Relaxed structures from a DFT study of these cases:
- the reaction N-H* + Hf(NMe2)4 → N-Hf(NMe2)3* + HNMe2 (Hf(NMe2)4 = tetrakis(dimethylamido)hafnium) at a full inhibitor layer of hexafluoroacetylacetone (enol) (bound by Hhfac + NH2* → C5HO2F6* + NH3; 1.7 per nm²), less one molecule per cell, on amorphous Si3N4 with 4.3 NH2 and 4.3 NH per nm²
- tetrakis(dimethylamido)hafnium adsorbed on a full inhibitor layer of hexafluoroacetylacetone (enol) (bound by Hhfac + NH2* → C5HO2F6* + NH3; 1.7 per nm²), less one molecule per cell, on amorphous Si3N4 with 4.3 NH2 and 4.3 NH per nm²
- the reaction [C5HF6O2]* + Hf(NMe2)4 → NMe2* + [C5HF6O2]Hf(NMe2)3 (Hf(NMe2)4 = tetrakis(dimethylamido)hafnium) at a full inhibitor layer of hexafluoroacetylacetone (enol) (bound by Hhfac + NH2* → C5HO2F6* + NH3; 1.7 per nm²), less one molecule per cell, on amorphous Si3N4 with 4.3 NH2 and 4.3 NH per nm²
- tetrakis(dimethylamido)hafnium adsorbed on a full inhibitor layer of hexafluoroacetylacetone (enol) (bound by Hhfac + NH2* → C5HO2F6* + NH3; 1.7 per nm²) on amorphous Si3N4 with 4.3 NH2 and 4.3 NH per nm²
- the reaction N-H* + Hf(NMe2)4 → N-Hf(NMe2)3* + HNMe2 (Hf(NMe2)4 = tetrakis(dimethylamido)hafnium) at a full inhibitor layer of hexafluoroacetylacetone (enol) (bound by Hhfac + NH2* → C5HO2F6* + NH3; 1.7 per nm²) on amorphous Si3N4 with 4.3 NH2 and 4.3 NH per nm²
- the reaction [C5HF6O2]* + Hf(NMe2)4 → NMe2* + [C5HF6O2]Hf(NMe2)3 (Hf(NMe2)4 = tetrakis(dimethylamido)hafnium) at a full inhibitor layer of hexafluoroacetylacetone (enol) (bound by Hhfac + NH2* → C5HO2F6* + NH3; 1.7 per nm²) on amorphous Si3N4 with 4.3 NH2 and 4.3 NH per nm²

They can include metastable forms and reference structures, such as a clean host or a free molecule. Learned potentials proposed many of the starting structures, and made any amorphous part.

A slab (C13F6H51HfN49O2Si31), relaxed in r2SCAN+rVV10 with the first 39 atoms held:
153
Lattice="10.7284 0 0 0.5929 10.8538 0 0 0 27.5" pbc="T T F"
H 2.188 4.547 6
H 5.754 2.33 6.18
H 10.494 4.261 6.169
H 3.997 7.335 6.398
H 6.981 8.052 6.417
H 3.483 2.948 6.589
H 6.258 10.457 6.727
H 5.228 4.859 6.786
Si 1.007 4.577 6.898
H 1.956 8.568 7.009
H 10.335 1.802 7.178
N 3.734 6.919 7.282
Si 5.192 1.868 7.478
N 3.711 2.662 7.536
N 8.811 6.255 7.483
H 2.967 10.382 7.474
N 5.474 0.144 7.553
H 8.732 0.884 7.605
H 11.187 8.916 7.608
N 0.959 6.191 7.706
Si 7.428 7.49 7.714
N 8.138 0.096 7.828
Si 4.791 5.75 7.882
Si 2.231 7.385 7.867
N 10.335 8.554 8.019
N 1.193 3.546 8.275
Si 10.277 6.88 8.401
N 3.258 10.443 8.433
Si 10.619 2.415 8.501
N 6.178 6.616 8.522
Si 6.697 0.455 8.707
N 6.376 2.136 8.839
Si 2.889 3.427 8.774
Si 9.291 9.658 8.783
Si 8.696 4.95 8.914
N 7.897 8.588 8.904
N 9.094 3.269 8.985
N 3.942 4.813 9.137
N 2.371 7.853 9.543
Si 2.26 0.797 9.611
N 0.539 1.139 9.562
Si 3.475 9.262 9.637
Si 7.496 3.03 9.847
N 9.788 5.978 9.785
N 7.274 4.745 9.893
N 3.083 2.26 9.992
N 4.975 8.635 9.986
Si 6.627 8.928 10.018
Si 6.419 6.203 10.221
N 7.104 10.532 10.345
N 9.65 10.516 10.304
Si 3.925 5.083 10.826
N 3.401 10.565 10.814
Si 10.527 0.255 10.892
Si 1.987 7.061 11.107
N 6.969 7.631 11.137
N 5.007 6.276 11.24
N 2.304 5.334 11.281
Si 10.025 5.748 11.44
N 7.788 2.459 11.469
Si 8.434 10.3 11.495
Si 3.655 2.441 11.619
N 4.638 3.782 11.613
Si 4.757 7.949 11.62
N 0.966 9.671 11.613
N 10.512 4.116 11.785
N 0.402 7.027 11.769
N 3.064 8.004 12.133
N 4.73 1.251 12.228
N 10.471 1.35 12.268
Si 9.43 2.783 12.272
N 8.991 8.835 12.327
Si 4.344 10.707 12.275
Si 1.429 4.247 12.373
Si 10.653 8.55 12.418
Si 6.441 1.741 12.546
N 2.196 2.688 12.547
H 5.093 4.004 12.494
N 8.695 6.018 12.483
Si 7.921 7.518 12.563
N 5.192 9.275 12.672
Si 2.143 9.345 12.843
N 7.274 0.274 12.871
H 6.128 9.46 13.004
Si 1.277 1.381 13.176
H 8.573 5.346 13.233
N 2.906 10.832 13.329
H 7.669 0.057 13.774
N 6.242 2.789 13.861
N 9.078 3.246 13.906
N 0.867 8.782 13.874
N 1.351 4.819 14.002
H 1.144 5.8 14.137
N 7.141 7.673 14.076
H 6.979 3.4 14.175
H 4.426 5.804 14.167
H 6.171 7.414 14.201
H 9.901 3.667 14.333
H 8.739 2.523 14.529
H 5.453 2.698 14.486
H 2.132 4.552 14.588
H 0.957 8.118 14.629
H 7.304 8.529 14.598
O 0.761 1.745 14.735
H 5.94 5.26 14.914
C 4.906 5.543 15.127
H 5.375 0.122 15.347
O 3.525 2.313 15.281
H 4.933 9.536 15.319
H 9.638 6.124 15.449
H 3 7.39 15.413
H 4.389 4.651 15.509
F 9.573 0.121 15.552
C 0.87 1.278 15.947
C 5.553 10.162 15.965
N 4.863 6.646 16.06
H 9.537 7.708 16.235
H 8.149 4.293 16.271
C 3.501 7.05 16.335
C 3.184 1.971 16.398
C 9.456 6.631 16.411
C 10.258 0.79 16.486
N 6.582 9.388 16.615
H 4.879 10.644 16.699
H 7.331 0.154 16.826
C 1.943 1.338 16.771
F 9.501 1.854 16.846
H 2.901 6.227 16.756
N 8.156 6.305 16.942
H 10.266 6.337 17.097
Hf 6.459 7.395 17.104
H 3.47 7.878 17.05
F 5.392 2.426 17.179
C 7.976 4.888 17.181
C 7.453 10.218 17.428
H 6.95 4.676 17.515
F 10.385 0.004 17.559
C 4.118 2.37 17.573
H 1.827 0.976 17.782
H 8.256 9.622 17.875
F 3.768 3.599 18.002
H 8.651 4.505 17.962
H 6.911 10.714 18.246
F 4.038 1.539 18.625
H 4.709 9.133 18.737
N 5.948 7.465 19.072
C 4.988 8.442 19.541
H 7.126 5.878 19.777
H 4.066 7.972 19.915
C 6.391 6.598 20.142
H 5.399 9.051 20.361
H 5.555 6.034 20.582
H 6.861 7.168 20.957

A slab (C13F6H51HfN49O2Si31), relaxed in r2SCAN+rVV10 with the first 39 atoms held:
153
Lattice="10.7284 0 0 0.5929 10.8538 0 0 0 27.5" pbc="T T F"
H 2.188 4.547 6
H 5.754 2.33 6.18
H 10.494 4.261 6.169
H 3.997 7.335 6.398
H 6.981 8.052 6.417
H 3.483 2.948 6.589
H 6.258 10.457 6.727
H 5.228 4.859 6.786
Si 1.007 4.577 6.898
H 1.956 8.568 7.009
H 10.335 1.802 7.178
N 3.734 6.919 7.282
Si 5.192 1.868 7.478
N 3.711 2.662 7.536
N 8.811 6.255 7.483
H 2.967 10.382 7.474
N 5.474 0.144 7.553
H 8.732 0.884 7.605
H 11.187 8.916 7.608
N 0.959 6.191 7.706
Si 7.428 7.49 7.714
N 8.138 0.096 7.828
Si 4.791 5.75 7.882
Si 2.231 7.385 7.867
N 10.335 8.554 8.019
N 1.193 3.546 8.275
Si 10.277 6.88 8.401
N 3.258 10.443 8.433
Si 10.619 2.415 8.501
N 6.178 6.616 8.522
Si 6.697 0.455 8.707
N 6.376 2.136 8.839
Si 2.889 3.427 8.774
Si 9.291 9.658 8.783
Si 8.696 4.95 8.914
N 7.897 8.588 8.904
N 9.094 3.269 8.985
N 3.942 4.813 9.137
N 2.371 7.853 9.543
Si 2.262 0.795 9.615
N 0.538 1.132 9.559
Si 3.484 9.26 9.63
Si 7.498 3.029 9.839
N 9.795 5.972 9.784
N 7.275 4.741 9.894
N 3.08 2.26 9.997
N 4.98 8.631 9.994
Si 6.639 8.919 10.037
Si 6.425 6.2 10.216
N 7.104 10.53 10.347
N 9.644 10.507 10.32
Si 3.92 5.094 10.825
N 3.419 10.56 10.815
Si 10.525 0.255 10.892
Si 1.964 7.062 11.103
N 7.027 7.595 11.103
N 5.012 6.283 11.244
N 2.295 5.339 11.277
Si 10.027 5.747 11.44
N 7.799 2.456 11.456
Si 8.424 10.325 11.518
Si 3.663 2.45 11.62
N 4.634 3.795 11.604
Si 4.714 7.945 11.611
N 0.959 9.674 11.621
N 10.513 4.11 11.776
N 11.111 7.044 11.767
N 3.042 7.988 12.135
N 4.746 1.271 12.239
N 10.497 1.354 12.262
Si 9.439 2.773 12.268
Si 4.386 10.711 12.265
Si 1.425 4.247 12.369
Si 10.636 8.563 12.439
N 8.958 8.851 12.391
H 5.113 4.003 12.478
N 8.727 6.021 12.514
Si 6.462 1.777 12.553
N 2.21 2.7 12.56
Si 7.905 7.5 12.558
N 5.25 9.281 12.594
Si 2.149 9.352 12.833
N 7.388 0.383 12.897
Si 1.297 1.381 13.165
H 8.553 5.306 13.212
N 2.933 10.83 13.321
H 5.809 9.122 13.428
N 6.217 2.892 13.816
H 7.924 10.704 13.753
N 9.079 3.221 13.906
N 0.883 8.789 13.882
N 1.321 4.826 13.996
N 6.968 7.596 13.999
H 1.098 5.806 14.114
H 6.994 3.424 14.18
H 6.251 6.895 14.155
H 9.897 3.653 14.334
H 8.77 2.465 14.505
H 5.456 2.741 14.467
H 2.104 4.58 14.587
H 1.001 8.109 14.619
O 0.788 1.723 14.746
H 4.337 5.275 14.788
H 4.017 7.746 14.838
H 7.433 7.748 14.892
O 3.591 2.188 15.307
F 9.507 0.178 15.548
H 9.542 8.214 15.566
H 7.662 9.878 15.803
C 0.909 1.145 15.904
H 7.637 5.176 15.898
C 4.386 5.308 15.891
C 4.072 7.682 15.937
H 5.02 4.481 16.221
C 3.3 1.57 16.313
H 3.368 5.107 16.267
H 3.037 7.595 16.311
H 4.468 8.637 16.3
N 4.891 6.572 16.379
C 10.284 0.734 16.477
H 7.397 3.519 16.47
H 9.536 6.782 16.621
C 9.308 7.85 16.581
C 2.026 0.997 16.657
C 7.843 4.489 16.737
H 8.934 4.356 16.774
C 7.562 9.489 16.83
F 5.607 1.573 16.925
F 9.637 1.833 16.93
N 7.922 8.088 16.927
H 6.523 9.64 17.138
H 9.993 8.37 17.264
C 4.375 1.465 17.427
H 8.187 10.122 17.478
F 10.989 10.74 17.507
H 1.929 0.497 17.61
Hf 6.483 6.812 17.646
N 7.307 5.007 17.981
F 4.302 0.301 18.102
F 4.204 2.458 18.319
H 7.059 3.137 18.924
C 7.528 4.117 19.095
H 3.807 6.876 19.126
H 8.601 3.938 19.262
N 5.742 7.661 19.335
C 4.368 7.549 19.78
H 3.859 8.526 19.778
H 7.53 8.664 19.795
H 7.107 4.543 20.007
C 6.507 8.565 20.17
H 6.06 9.571 20.193
H 4.308 7.153 20.805
H 6.563 8.208 21.209

A slab (C5F6H27N45O2Si31), relaxed in r2SCAN+rVV10 with the first 39 atoms held:
116
Lattice="10.7284 0 0 0.5929 10.8538 0 0 0 25" pbc="T T F"
H 2.188 4.547 6
H 5.754 2.33 6.18
H 10.494 4.261 6.169
H 3.997 7.335 6.398
H 6.981 8.052 6.418
H 3.483 2.948 6.589
H 6.258 10.457 6.727
H 5.228 4.859 6.786
Si 1.007 4.577 6.898
H 1.956 8.568 7.009
H 10.335 1.802 7.179
N 3.734 6.919 7.282
Si 5.192 1.868 7.478
N 3.711 2.662 7.536
N 8.811 6.255 7.483
H 2.967 10.382 7.474
N 5.474 0.144 7.553
H 8.732 0.884 7.606
H 11.187 8.916 7.608
N 0.959 6.191 7.706
Si 7.428 7.49 7.714
N 8.138 0.096 7.828
Si 4.791 5.75 7.882
Si 2.231 7.385 7.867
N 10.335 8.554 8.019
N 1.193 3.546 8.275
Si 10.277 6.88 8.401
N 3.258 10.443 8.433
Si 10.619 2.415 8.501
N 6.178 6.616 8.522
Si 6.697 0.455 8.707
N 6.376 2.136 8.839
Si 2.889 3.427 8.774
Si 9.291 9.658 8.783
Si 8.696 4.95 8.914
N 7.897 8.588 8.904
N 9.094 3.269 8.985
N 3.942 4.813 9.137
N 2.371 7.853 9.543
Si 2.263 0.795 9.614
N 0.54 1.131 9.554
Si 3.485 9.259 9.628
Si 7.498 3.029 9.84
N 9.796 5.971 9.785
N 7.274 4.741 9.891
N 3.074 2.263 10.001
N 4.981 8.629 9.998
Si 6.64 8.919 10.039
Si 6.425 6.2 10.217
N 7.103 10.531 10.345
N 9.644 10.515 10.314
Si 3.919 5.095 10.826
N 3.424 10.558 10.81
Si 10.525 0.258 10.885
Si 1.964 7.063 11.103
N 7.029 7.594 11.105
N 5.012 6.283 11.243
N 2.293 5.34 11.275
Si 10.028 5.748 11.443
N 7.796 2.463 11.459
Si 8.424 10.335 11.513
Si 3.66 2.45 11.625
N 4.629 3.797 11.609
Si 4.712 7.942 11.614
N 0.965 9.676 11.607
N 10.518 4.115 11.791
N 11.11 7.048 11.769
N 3.04 7.988 12.139
N 4.748 1.271 12.233
N 10.494 1.357 12.252
Si 9.437 2.777 12.274
Si 4.394 10.709 12.253
Si 1.433 4.254 12.382
Si 10.638 8.573 12.429
N 8.962 8.86 12.375
H 5.102 4.002 12.487
N 8.716 6.019 12.505
Si 6.462 1.781 12.556
N 2.212 2.699 12.579
Si 7.918 7.509 12.551
N 5.256 9.278 12.591
Si 2.15 9.354 12.827
N 7.391 0.388 12.894
Si 1.285 1.38 13.168
H 8.579 5.326 13.233
N 2.938 10.832 13.308
H 5.777 9.123 13.448
H 7.925 10.71 13.749
N 6.202 2.891 13.824
N 9.076 3.214 13.913
N 0.873 8.813 13.874
N 1.361 4.844 14.003
N 7.043 7.644 14.039
H 1.182 5.83 14.132
H 6.99 3.393 14.209
H 9.891 3.64 14.35
H 6.456 6.87 14.321
H 8.772 2.45 14.505
H 5.474 2.671 14.493
H 2.104 4.536 14.615
H 0.971 8.161 14.638
O 0.773 1.697 14.747
H 7.588 7.951 14.834
O 3.645 1.915 15.405
F 6.048 10.819 15.358
F 9.374 0.203 15.535
C 0.866 0.97 15.839
C 3.316 0.866 15.916
F 4.547 9.402 16.02
C 5.005 10.654 16.18
C 1.996 0.513 16.408
C 10.231 0.685 16.446
F 9.693 1.83 16.919
H 2.513 10.671 17.232
F 5.457 10.762 17.444
F 10.885 10.67 17.462

A slab (C5F6H27N45O2Si31), relaxed in r2SCAN+rVV10 with the first 39 atoms held:
116
Lattice="10.7284 0 0 0.5929 10.8538 0 0 0 25" pbc="T T F"
H 2.188 4.547 6
H 5.754 2.33 6.18
H 10.494 4.261 6.169
H 3.997 7.335 6.398
H 6.981 8.052 6.418
H 3.483 2.948 6.589
H 6.258 10.457 6.727
H 5.228 4.859 6.786
Si 1.007 4.577 6.898
H 1.956 8.568 7.009
H 10.335 1.802 7.179
N 3.734 6.919 7.282
Si 5.192 1.868 7.478
N 3.711 2.662 7.536
N 8.811 6.255 7.483
H 2.967 10.382 7.474
N 5.474 0.144 7.553
H 8.732 0.884 7.606
H 11.187 8.916 7.608
N 0.959 6.191 7.706
Si 7.428 7.49 7.714
N 8.138 0.096 7.828
Si 4.791 5.75 7.882
Si 2.231 7.385 7.867
N 10.335 8.554 8.019
N 1.193 3.546 8.275
Si 10.277 6.88 8.401
N 3.258 10.443 8.433
Si 10.619 2.415 8.501
N 6.178 6.616 8.522
Si 6.697 0.455 8.707
N 6.376 2.136 8.839
Si 2.889 3.427 8.774
Si 9.291 9.658 8.783
Si 8.696 4.95 8.914
N 7.897 8.588 8.904
N 9.094 3.269 8.985
N 3.942 4.813 9.137
N 2.371 7.853 9.543
Si 2.264 0.795 9.615
N 0.54 1.132 9.555
Si 3.486 9.26 9.629
Si 7.499 3.028 9.84
N 9.796 5.97 9.784
N 7.274 4.739 9.89
N 3.077 2.261 9.998
N 4.981 8.629 10.002
Si 6.641 8.917 10.041
Si 6.426 6.199 10.217
N 7.102 10.531 10.346
N 9.642 10.515 10.316
Si 3.918 5.096 10.825
N 3.425 10.559 10.81
Si 10.524 0.258 10.886
Si 1.96 7.063 11.103
N 7.037 7.59 11.1
N 5.012 6.284 11.244
N 2.291 5.341 11.273
Si 10.026 5.746 11.441
N 7.798 2.461 11.46
Si 8.421 10.337 11.516
Si 3.661 2.45 11.622
N 4.628 3.798 11.609
Si 4.707 7.942 11.617
N 0.961 9.675 11.609
N 10.517 4.115 11.792
N 11.106 7.048 11.771
N 3.036 7.987 12.141
N 4.747 1.271 12.237
N 10.494 1.356 12.255
Si 9.437 2.776 12.276
Si 4.392 10.708 12.257
Si 1.433 4.251 12.378
Si 10.633 8.574 12.431
N 8.956 8.862 12.382
H 5.104 4.005 12.483
N 8.71 6.011 12.5
Si 6.46 1.783 12.559
N 2.208 2.696 12.565
Si 7.917 7.505 12.551
N 5.26 9.276 12.59
Si 2.146 9.355 12.827
N 7.391 0.392 12.899
Si 1.29 1.377 13.162
H 8.592 5.329 13.24
N 2.936 10.831 13.308
H 5.727 9.105 13.474
N 6.208 2.895 13.825
H 7.908 10.709 13.75
N 9.079 3.212 13.917
N 0.87 8.813 13.877
N 1.369 4.83 14.003
N 7.045 7.614 14.043
H 1.195 5.816 14.142
H 6.995 3.394 14.213
H 9.894 3.644 14.347
H 6.555 6.786 14.357
H 8.786 2.444 14.51
H 5.445 2.73 14.47
H 2.116 4.512 14.607
H 0.97 8.153 14.634
O 0.77 1.682 14.746
H 7.564 8.005 14.818
O 3.575 2.161 15.32
F 5.786 10.634 15.41
F 9.441 0.21 15.583
C 0.931 1.003 15.851
C 3.375 1.176 16.006
C 4.638 0.404 16.472
C 10.325 0.64 16.489
C 2.098 0.673 16.451
F 5.552 1.243 16.967
F 9.794 1.74 17.066
H 2.066 0.016 17.307
F 4.979 10.324 17.4
F 11.038 10.557 17.437

A slab (C5F6H27N45O2Si31), relaxed in r2SCAN+rVV10 with the first 39 atoms held:
116
Lattice="10.7284 0 0 0.5929 10.8538 0 0 0 25" pbc="T T F"
H 2.188 4.547 6
H 5.754 2.33 6.18
H 10.494 4.261 6.169
H 3.997 7.335 6.398
H 6.981 8.052 6.418
H 3.483 2.948 6.589
H 6.258 10.457 6.727
H 5.228 4.859 6.786
Si 1.007 4.577 6.898
H 1.956 8.568 7.009
H 10.335 1.802 7.179
N 3.734 6.919 7.282
Si 5.192 1.868 7.478
N 3.711 2.662 7.536
N 8.811 6.255 7.483
H 2.967 10.382 7.474
N 5.474 0.144 7.553
H 8.732 0.884 7.606
H 11.187 8.916 7.608
N 0.959 6.191 7.706
Si 7.428 7.49 7.714
N 8.138 0.096 7.828
Si 4.791 5.75 7.882
Si 2.231 7.385 7.867
N 10.335 8.554 8.019
N 1.193 3.546 8.275
Si 10.277 6.88 8.401
N 3.258 10.443 8.433
Si 10.619 2.415 8.501
N 6.178 6.616 8.522
Si 6.697 0.455 8.707
N 6.376 2.136 8.839
Si 2.889 3.427 8.774
Si 9.291 9.658 8.783
Si 8.696 4.95 8.914
N 7.897 8.588 8.904
N 9.094 3.269 8.985
N 3.942 4.813 9.137
N 2.371 7.853 9.543
Si 2.258 0.797 9.609
N 0.536 1.137 9.557
Si 3.473 9.26 9.638
Si 7.494 3.031 9.848
N 9.788 5.981 9.788
N 7.278 4.749 9.902
N 3.073 2.263 9.998
N 4.976 8.644 9.987
Si 6.624 8.934 10.008
Si 6.406 6.203 10.219
N 7.104 10.534 10.34
N 9.649 10.517 10.303
Si 3.919 5.079 10.826
N 3.395 10.565 10.811
Si 10.526 0.255 10.888
Si 2.002 7.068 11.114
N 4.994 6.275 11.221
N 6.93 7.646 11.153
N 2.302 5.337 11.285
Si 10.043 5.758 11.445
N 7.785 2.459 11.468
Si 8.433 10.298 11.491
Si 3.654 2.442 11.623
N 4.635 3.781 11.613
Si 4.794 7.947 11.629
N 0.96 9.671 11.612
N 10.515 4.115 11.778
N 0.414 7.039 11.768
N 3.085 8.016 12.136
N 4.729 1.248 12.223
N 10.473 1.353 12.259
Si 9.431 2.785 12.27
N 8.967 8.817 12.312
Si 4.343 10.705 12.265
Si 1.429 4.251 12.381
Si 10.64 8.553 12.418
Si 6.441 1.746 12.549
H 5.083 4.006 12.498
N 8.75 6.045 12.529
N 2.203 2.693 12.572
Si 7.889 7.496 12.573
N 5.224 9.29 12.689
Si 2.141 9.342 12.837
N 7.282 0.281 12.864
H 6.183 9.574 12.866
H 8.468 5.268 13.117
Si 1.268 1.382 13.172
N 2.906 10.831 13.316
H 8.173 10.838 13.78
N 6.213 2.808 13.852
N 9.066 3.249 13.898
N 0.86 8.796 13.873
N 1.34 4.829 14.004
N 6.97 7.428 14.007
H 1.134 5.809 14.137
H 6.952 3.401 14.195
H 9.88 3.681 14.331
H 6.229 8.062 14.258
H 8.733 2.519 14.516
H 5.471 2.612 14.512
H 2.088 4.538 14.619
H 0.953 8.142 14.636
O 0.771 1.715 14.748
H 7.381 6.99 14.817
O 3.652 1.842 15.405
F 9.345 0.248 15.521
F 6.06 10.76 15.496
C 0.846 0.977 15.836
C 3.295 0.804 15.919
F 4.49 9.331 15.936
C 4.949 10.563 16.207
C 1.962 0.488 16.405
C 10.203 0.728 16.437
F 9.685 1.891 16.883
H 2.457 10.65 17.23
F 5.279 10.59 17.514
F 10.826 10.728 17.463

A slab (C13F6H51HfN49O2Si31), relaxed in r2SCAN+rVV10 with the first 39 atoms held:
153
Lattice="10.7284 0 0 0.5929 10.8538 0 0 0 27.5" pbc="T T F"
H 2.188 4.547 6
H 5.754 2.33 6.18
H 10.494 4.261 6.169
H 3.997 7.335 6.398
H 6.981 8.052 6.417
H 3.483 2.948 6.589
H 6.258 10.457 6.727
H 5.228 4.859 6.786
Si 1.007 4.577 6.898
H 1.956 8.568 7.009
H 10.335 1.802 7.178
N 3.734 6.919 7.282
Si 5.192 1.868 7.478
N 3.711 2.662 7.536
N 8.811 6.255 7.483
H 2.967 10.382 7.474
N 5.474 0.144 7.553
H 8.732 0.884 7.605
H 11.187 8.916 7.608
N 0.959 6.191 7.706
Si 7.428 7.49 7.714
N 8.138 0.096 7.828
Si 4.791 5.75 7.882
Si 2.231 7.385 7.867
N 10.335 8.554 8.019
N 1.193 3.546 8.275
Si 10.277 6.88 8.401
N 3.258 10.443 8.433
Si 10.619 2.415 8.501
N 6.178 6.616 8.522
Si 6.697 0.455 8.707
N 6.376 2.136 8.839
Si 2.889 3.427 8.774
Si 9.291 9.658 8.783
Si 8.696 4.95 8.914
N 7.897 8.588 8.904
N 9.094 3.269 8.985
N 3.942 4.813 9.137
N 2.371 7.853 9.543
Si 2.264 0.8 9.605
N 0.546 1.142 9.551
Si 3.477 9.259 9.638
Si 7.494 3.03 9.845
N 9.779 5.989 9.787
N 7.275 4.747 9.894
N 3.078 2.265 9.999
N 4.981 8.642 9.985
Si 6.631 8.929 10.019
Si 6.419 6.205 10.228
N 7.103 10.535 10.339
N 9.653 10.544 10.286
Si 3.927 5.073 10.827
N 3.401 10.569 10.809
Si 10.535 0.258 10.874
Si 2.006 7.058 11.118
N 5.003 6.268 11.23
N 6.927 7.65 11.185
N 2.317 5.329 11.31
Si 10.02 5.751 11.44
N 7.784 2.456 11.465
Si 8.441 10.307 11.473
Si 3.654 2.443 11.624
N 4.651 3.773 11.606
Si 4.808 7.945 11.621
N 0.976 9.669 11.582
N 10.511 4.11 11.749
N 0.415 7.021 11.769
N 3.092 8.014 12.133
N 4.729 1.252 12.234
N 9.002 8.831 12.247
N 10.477 1.347 12.251
Si 9.43 2.784 12.254
Si 4.337 10.715 12.263
Si 1.411 4.241 12.378
Si 10.657 8.552 12.385
Si 6.444 1.746 12.545
H 5.099 4.001 12.489
N 8.693 6.015 12.49
N 2.203 2.692 12.573
Si 7.936 7.525 12.612
N 5.21 9.297 12.679
Si 2.144 9.347 12.82
N 7.253 0.254 12.86
H 6.175 9.556 12.859
Si 1.266 1.379 13.172
H 8.585 5.349 13.254
N 2.905 10.832 13.324
H 7.751 0.121 13.728
N 6.251 2.782 13.874
N 9.084 3.245 13.869
N 0.861 8.8 13.851
N 1.226 4.764 14.01
H 5.213 5.869 14.001
H 6.932 3.467 14.17
H 0.883 5.698 14.184
N 7.274 7.74 14.154
H 9.895 3.673 14.311
H 7.304 8.745 14.326
H 3.534 6.254 14.372
H 8.668 2.579 14.504
H 5.476 2.666 14.513
H 4.14 4.592 14.571
H 0.955 8.128 14.6
H 4.909 8.869 14.584
O 0.773 1.721 14.745
H 1.967 4.531 14.656
C 4.396 5.653 14.707
F 9.366 0.288 15.248
H 4.547 0.191 15.394
H 6.706 10.225 15.435
N 5.042 8.925 15.601
O 3.433 2.388 15.723
H 9.505 6.571 15.738
C 5.694 10.216 15.846
C 0.742 1.179 15.923
H 3.208 7.971 15.93
H 3.103 9.745 15.916
H 9.883 4.86 15.973
Hf 6.535 6.991 15.983
N 7.829 5.371 16.149
N 4.804 5.941 16.065
C 3.714 8.89 16.222
C 10.172 0.457 16.301
C 9.233 5.679 16.317
H 8.106 3.287 16.436
C 2.975 1.874 16.726
H 6.452 3.887 16.67
C 7.505 4.129 16.814
H 8.973 8.69 16.763
F 11.031 10.108 16.83
C 1.688 1.255 16.889
H 2.87 6.11 16.925
H 5.785 10.374 16.92
H 3.58 4.495 16.961
C 3.821 5.56 17.041
F 9.489 1.158 17.225
H 3.811 8.899 17.31
H 9.498 5.87 17.372
N 7.166 8.058 17.605
C 8.395 8.807 17.683
H 1.464 0.794 17.841
F 5.102 2.16 17.777
H 8.214 9.886 17.825
H 7.696 4.173 17.901
C 3.83 1.869 18.025
H 4.184 5.74 18.056
H 9.037 8.478 18.517
F 3.786 0.671 18.643
H 5.433 7.606 18.701
C 6.358 8.187 18.792
F 3.346 2.777 18.893
H 6.069 9.233 18.993
H 6.88 7.82 19.69
